Relaxed structures: P-3m1 TiS2(0001) on I41/amd HfSiO4(100)

4 cells of TiS2(0001) on 1 of HfSiO4(100), with [1-100] along [001]; the film is strained by +0.9% and −3.9% in the plane and +1.7% along its normal. The learned potential PET-MAD placed the film on the substrate, for up to three pairs of terminations. DFT then relaxed up to 6 Å on each side of the interface, with the rest of the substrate held and the rest of the film rigid, and the same atoms of each slab alone.

The interface (12 Hf, 48 O, 32 S, 12 Si and 16 Ti atoms), relaxed in r2SCAN+rVV10:
120
Lattice="5.9625 0 0 0 6.557 0 0 0 56" pbc="T T F"
O 5.711 0.001 7.353
O 4.722 3.277 7.354
O 3.362 1.182 8.407
O 1.109 2.094 8.405
Si 5.926 3.277 8.41
O 1.108 4.462 8.404
O 3.361 5.371 8.405
Si 4.507 6.555 8.41
Hf 3.05 3.277 8.587
Hf 1.419 6.556 8.587
O 4.947 3.279 9.759
O 5.487 6.555 9.759
O 2.587 3.279 10.606
O 1.883 6.555 10.607
Hf 5.941 0 11.81
O 4.043 1.214 11.822
O 0.427 2.063 11.822
Si 1.5 3.277 11.819
Hf 4.493 3.279 11.81
O 0.428 4.492 11.823
O 4.044 5.342 11.822
Si 2.972 6.556 11.819
O 1.904 0 13.034
O 2.567 3.279 13.034
O 5.549 0 13.886
O 4.886 3.279 13.886
Hf 1.491 0 15.099
Si 4.472 0 15.099
O 3.395 1.213 15.099
O 1.077 2.065 15.099
Si 0 3.279 15.099
Hf 2.981 3.279 15.099
O 1.077 4.492 15.099
O 3.395 5.344 15.099
O 5.549 0 16.312
O 4.886 3.279 16.312
O 1.904 0 17.164
O 2.567 3.279 17.164
Hf 0 0 18.377
Si 2.981 0 18.377
O 4.058 1.213 18.377
O 0.414 2.065 18.377
Si 1.491 3.279 18.377
Hf 4.472 3.279 18.377
O 0.414 4.492 18.377
O 4.058 5.344 18.377
O 1.904 0 19.591
O 2.567 3.279 19.591
O 5.549 0 20.443
O 4.886 3.279 20.443
Si 4.481 0 21.658
O 3.409 1.216 21.654
O 1.062 2.061 21.653
Hf 2.964 3.278 21.657
Si 5.954 3.278 21.657
O 1.062 4.495 21.653
O 3.41 5.34 21.654
Hf 1.508 6.556 21.661
O 4.867 3.278 22.873
O 5.565 6.556 22.876
O 2.511 3.277 23.698
O 1.962 6.555 23.705
Hf 4.426 3.276 24.902
Hf 0.042 6.554 24.909
O 0.382 2.09 25.039
Si 1.52 3.276 25.022
O 0.383 4.463 25.04
Si 2.947 6.554 25.033
O 4.086 1.184 25.052
O 4.086 5.368 25.052
O 2.718 3.276 26.088
O 1.745 6.554 26.096
S 5.276 3.269 28.338
S 5.294 6.548 28.332
S 2.327 1.631 28.44
S 2.326 4.908 28.44
Ti 0.362 1.629 29.783
Ti 0.362 4.91 29.783
Ti 3.308 6.548 29.839
Ti 3.314 3.27 29.861
S 4.36 1.626 31.245
S 1.328 3.269 31.233
S 4.36 4.913 31.245
S 1.331 6.548 31.232
S 2.377 1.628 34.168
S 5.358 3.268 34.168
S 2.377 4.907 34.168
S 5.358 6.546 34.168
Ti 0.403 1.628 35.598
Ti 3.384 3.268 35.598
Ti 0.403 4.907 35.598
Ti 3.384 6.546 35.598
S 4.391 1.628 37.027
S 1.409 3.268 37.027
S 4.391 4.907 37.027
S 1.409 6.546 37.027
S 2.377 1.628 39.987
S 5.358 3.268 39.987
S 2.377 4.907 39.987
S 5.358 6.546 39.987
Ti 0.403 1.628 41.417
Ti 3.384 3.268 41.417
Ti 0.403 4.907 41.417
Ti 3.384 6.546 41.417
S 4.391 1.628 42.846
S 1.409 3.268 42.846
S 4.391 4.907 42.846
S 1.409 6.546 42.846
S 2.44 1.624 45.785
S 5.421 3.263 45.785
S 2.44 4.902 45.785
S 5.421 6.542 45.785
Ti 0.465 1.617 47.209
Ti 3.446 3.256 47.209
Ti 0.465 4.895 47.209
Ti 3.446 6.535 47.209
S 4.457 1.623 48.642
S 1.475 3.262 48.642
S 4.457 4.902 48.642
S 1.475 6.541 48.642

The strained slab of P-3m1 TiS2(0001) alone (32 S and 16 Ti atoms), relaxed in r2SCAN+rVV10:
48
Lattice="5.9625 0 0 0 6.557 0 0 0 33.6" pbc="T T F"
S 2.307 1.623 6.664
S 5.287 3.263 6.665
S 2.307 4.901 6.666
S 5.287 6.541 6.664
Ti 0.342 1.616 8.094
Ti 3.321 3.263 8.102
Ti 0.34 4.895 8.093
Ti 3.32 6.542 8.101
S 4.326 1.623 9.523
S 1.343 3.264 9.522
S 4.324 4.901 9.523
S 1.344 6.543 9.521
S 2.374 1.622 12.461
S 5.355 3.261 12.461
S 2.374 4.901 12.461
S 5.355 6.54 12.461
Ti 0.4 1.622 13.891
Ti 3.382 3.261 13.891
Ti 0.4 4.901 13.891
Ti 3.382 6.54 13.891
S 4.388 1.622 15.321
S 1.407 3.261 15.321
S 4.388 4.9 15.321
S 1.407 6.54 15.321
S 2.374 1.622 18.28
S 5.355 3.261 18.28
S 2.374 4.901 18.28
S 5.355 6.54 18.28
Ti 0.4 1.622 19.71
Ti 3.382 3.261 19.71
Ti 0.4 4.901 19.71
Ti 3.382 6.54 19.71
S 4.388 1.622 21.14
S 1.407 3.261 21.14
S 4.388 4.9 21.14
S 1.407 6.54 21.14
S 2.437 1.618 24.078
S 5.418 3.257 24.078
S 2.437 4.896 24.078
S 5.418 6.535 24.078
Ti 0.462 1.611 25.503
Ti 3.443 3.25 25.503
Ti 0.462 4.889 25.503
Ti 3.443 6.528 25.503
S 4.454 1.617 26.936
S 1.473 3.256 26.936
S 4.454 4.895 26.936
S 1.473 6.535 26.936
